Relaxed surfaces of Bi12GeO20 (I23)

Miller indices refer to the conventional cell with roughly a = 10.1 Å. A slab's termination, or an adsorbate's site, needn't be the most stable one. Unless it was free, the lattice is the bulk crystal's, which may come from another functional.

A (110) slab with H added as an adsorbate (24 Bi, 2 Ge, 1 H and 40 O atoms, net moment 1 μB), relaxed in r2SCAN with the first 52 atoms held:
67
Lattice="8.8257 0 0 -2.9419 8.321 0 0 0 28.9454" pbc="T T F"
Bi 7.78 0.263 6.265
O 4.263 6.378 6.518
O 3.998 0.268 6.943
O -2.213 7.729 6.861
O 6.722 4.422 7.1
Bi 2.244 6.746 7.397
Bi -0.024 3.956 7.467
O -0.552 1.961 7.597
O 3.57 8.314 8.033
Bi 5.866 5.992 8.063
Bi 2.367 0.592 8.153
O 2.207 3.3 8.253
Bi 5.661 2.061 8.573
O -0.573 6.788 8.767
O 2.481 5.896 9.477
O 4.109 0.953 9.638
O -0.444 4.135 9.558
Ge 2.923 4.146 9.594
O 4.685 4.062 9.625
O 6.683 1.757 10.413
Bi -0.039 2.322 10.731
Bi -0.133 6.142 10.684
Bi 3.961 7.569 10.997
O 2.316 3.503 11.124
O 6.636 6.082 11.302
O 2.243 0.04 11.513
Bi 3.898 1.273 11.757
Bi 5.751 4.36 12.07
O 2.222 7.854 12.114
O -0.616 3.551 12.324
O 8.109 0.413 12.406
O 4.101 5.819 12.409
Bi 2.231 4.919 13.105
Bi -1.989 7.904 13.34
O 1.177 1.646 14.036
O 3.57 3.622 14.039
O 6.496 4.763 14.121
O 3.723 0.552 14.331
Bi -0.748 2.715 14.376
Bi 2.843 8.26 14.689
O 2.232 6.288 14.932
O 0.581 4.123 15.144
O 5.472 7.512 15.321
Bi 2.874 2.097 15.448
Bi 5.144 4.897 15.714
Bi -0.049 6.082 15.762
O 5.313 2.726 16.032
O 5.413 0.031 16.807
O 8.152 1.611 16.821
O 6.989 5.12 16.888
Ge 5.876 8.299 16.851
O 1.79 0.144 16.968
O 0.754 5.771 17.651
Bi 6.037 1.847 17.832
Bi 2.872 6.495 18.113
O 5.226 7.322 18.157
Bi 0.833 3.416 18.293
O 3.753 1.986 18.721
Bi 6.824 5.581 18.946
O 5.072 4.428 19.002
O -0.925 3.733 19.291
O 2.24 4.626 19.525
O 2.241 7.875 19.513
Bi 3.105 0.104 19.553
O 1.41 2.021 20.001
Bi 3.721 3.422 20.276
H 0.68 2.005 20.63

A (110) slab with H added as an adsorbate (24 Bi, 2 Ge, 1 H and 40 O atoms), relaxed in r2SCAN with the first 52 atoms held:
67
Lattice="8.8257 0 0 -2.9419 8.321 0 0 0 28.9454" pbc="T T F"
Bi 7.78 0.263 6.265
O 4.263 6.378 6.518
O 3.998 0.268 6.943
O -2.213 7.729 6.861
O 6.722 4.422 7.1
Bi 2.244 6.746 7.397
Bi -0.024 3.956 7.467
O -0.552 1.961 7.597
O 3.57 8.314 8.033
Bi 5.866 5.992 8.063
Bi 2.367 0.592 8.153
O 2.207 3.3 8.253
Bi 5.661 2.061 8.573
O -0.573 6.788 8.767
O 2.481 5.896 9.477
O 4.109 0.953 9.638
O -0.444 4.135 9.558
Ge 2.923 4.146 9.594
O 4.685 4.062 9.625
O 6.683 1.757 10.413
Bi -0.039 2.322 10.731
Bi -0.133 6.142 10.684
Bi 3.961 7.569 10.997
O 2.316 3.503 11.124
O 6.636 6.082 11.302
O 2.243 0.04 11.513
Bi 3.898 1.273 11.757
Bi 5.751 4.36 12.07
O 2.222 7.854 12.114
O -0.616 3.551 12.324
O 8.109 0.413 12.406
O 4.101 5.819 12.409
Bi 2.231 4.919 13.105
Bi -1.989 7.904 13.34
O 1.177 1.646 14.036
O 3.57 3.622 14.039
O 6.496 4.763 14.121
O 3.723 0.552 14.331
Bi -0.748 2.715 14.376
Bi 2.843 8.26 14.689
O 2.232 6.288 14.932
O 0.581 4.123 15.144
O 5.472 7.512 15.321
Bi 2.874 2.097 15.448
Bi 5.144 4.897 15.714
Bi -0.049 6.082 15.762
O 5.313 2.726 16.032
O 5.413 0.031 16.807
O 8.152 1.611 16.821
O 6.989 5.12 16.888
Ge 5.876 8.299 16.851
O 1.79 0.144 16.968
O 0.707 5.92 17.686
Bi 6 1.871 17.827
Bi 2.858 6.381 18.025
O 5.269 7.352 18.189
Bi 0.747 3.409 18.292
O 3.779 1.853 18.428
O 4.926 4.315 18.758
Bi 6.691 5.468 18.989
Bi 2.595 0.195 19.073
O -1.006 3.673 19.314
O 2.18 4.661 19.538
O 2.062 7.778 19.574
O 1.59 1.97 19.788
Bi 3.574 3.239 20.105
H 2.064 7.27 20.396

A (110) slab (24 Bi, 2 Ge and 40 O atoms), relaxed in HSE06+D4 with the first 52 atoms held:
66
Lattice="8.8257 0 0 -2.9419 8.321 0 0 0 28.9454" pbc="T T F"
Bi 7.78 0.263 6.265
O 4.263 6.378 6.518
O 3.998 0.268 6.943
O -2.213 7.729 6.861
O 6.722 4.422 7.1
Bi 2.244 6.746 7.397
Bi -0.024 3.956 7.467
O -0.552 1.961 7.597
O 3.57 8.314 8.033
Bi 5.866 5.992 8.063
Bi 2.367 0.592 8.153
O 2.207 3.3 8.253
Bi 5.661 2.061 8.573
O -0.573 6.788 8.767
O 2.481 5.896 9.477
O 4.109 0.953 9.638
O -0.444 4.135 9.558
Ge 2.923 4.146 9.594
O 4.685 4.062 9.625
O 6.683 1.757 10.413
Bi -0.039 2.322 10.731
Bi -0.133 6.142 10.684
Bi 3.961 7.569 10.997
O 2.316 3.503 11.124
O 6.636 6.082 11.302
O 2.243 0.04 11.513
Bi 3.898 1.273 11.757
Bi 5.751 4.36 12.07
O 2.222 7.854 12.114
O -0.616 3.551 12.324
O 8.109 0.413 12.406
O 4.101 5.819 12.409
Bi 2.231 4.919 13.105
Bi -1.989 7.904 13.34
O 1.177 1.646 14.036
O 3.57 3.622 14.039
O 6.496 4.763 14.121
O 3.723 0.552 14.331
Bi -0.748 2.715 14.376
Bi 2.843 8.26 14.689
O 2.232 6.288 14.932
O 0.581 4.123 15.144
O 5.472 7.512 15.321
Bi 2.874 2.097 15.448
Bi 5.144 4.897 15.714
Bi -0.049 6.082 15.762
O 5.313 2.726 16.032
O 5.413 0.031 16.807
O 8.152 1.611 16.821
O 6.989 5.12 16.888
Ge 5.876 8.299 16.851
O 1.79 0.144 16.968
O 0.711 5.904 17.65
Bi 5.939 1.858 17.845
O 5.326 7.33 18.179
Bi 0.745 3.356 18.332
Bi 2.699 6.591 18.257
O 3.721 1.948 18.379
O 4.992 4.273 18.813
Bi 2.668 0.196 19.014
Bi 6.678 5.441 18.957
O -0.991 3.665 19.311
O 2.157 4.626 19.493
O 1.846 7.985 19.477
O 1.649 1.984 19.838
Bi 3.539 3.253 20.106

A (110) slab with H added as an adsorbate (24 Bi, 2 Ge, 1 H and 40 O atoms, net moment 1 μB), relaxed in HSE06+D4 with the first 52 atoms held:
67
Lattice="8.8257 0 0 -2.9419 8.321 0 0 0 28.9454" pbc="T T F"
Bi 7.78 0.263 6.265
O 4.263 6.378 6.518
O 3.998 0.268 6.943
O -2.213 7.729 6.861
O 6.722 4.422 7.1
Bi 2.244 6.746 7.397
Bi -0.024 3.956 7.467
O -0.552 1.961 7.597
O 3.57 8.314 8.033
Bi 5.866 5.992 8.063
Bi 2.367 0.592 8.153
O 2.207 3.3 8.253
Bi 5.661 2.061 8.573
O -0.573 6.788 8.767
O 2.481 5.896 9.477
O 4.109 0.953 9.638
O -0.444 4.135 9.558
Ge 2.923 4.146 9.594
O 4.685 4.062 9.625
O 6.683 1.757 10.413
Bi -0.039 2.322 10.731
Bi -0.133 6.142 10.684
Bi 3.961 7.569 10.997
O 2.316 3.503 11.124
O 6.636 6.082 11.302
O 2.243 0.04 11.513
Bi 3.898 1.273 11.757
Bi 5.751 4.36 12.07
O 2.222 7.854 12.114
O -0.616 3.551 12.324
O 8.109 0.413 12.406
O 4.101 5.819 12.409
Bi 2.231 4.919 13.105
Bi -1.989 7.904 13.34
O 1.177 1.646 14.036
O 3.57 3.622 14.039
O 6.496 4.763 14.121
O 3.723 0.552 14.331
Bi -0.748 2.715 14.376
Bi 2.843 8.26 14.689
O 2.232 6.288 14.932
O 0.581 4.123 15.144
O 5.472 7.512 15.321
Bi 2.874 2.097 15.448
Bi 5.144 4.897 15.714
Bi -0.049 6.082 15.762
O 5.313 2.726 16.032
O 5.413 0.031 16.807
O 8.152 1.611 16.821
O 6.989 5.12 16.888
Ge 5.876 8.299 16.851
O 1.79 0.144 16.968
O 0.766 5.781 17.618
Bi 6.038 1.839 17.801
Bi 2.857 6.488 18.077
O 5.229 7.313 18.141
Bi 0.819 3.406 18.239
O 3.76 1.961 18.661
Bi 6.815 5.564 18.926
O 5.087 4.401 18.965
O -0.908 3.75 19.256
O 2.261 4.59 19.436
Bi 3.086 0.085 19.463
O 2.199 7.822 19.483
O 1.371 2.005 19.901
Bi 3.722 3.396 20.195
H 0.649 1.995 20.534
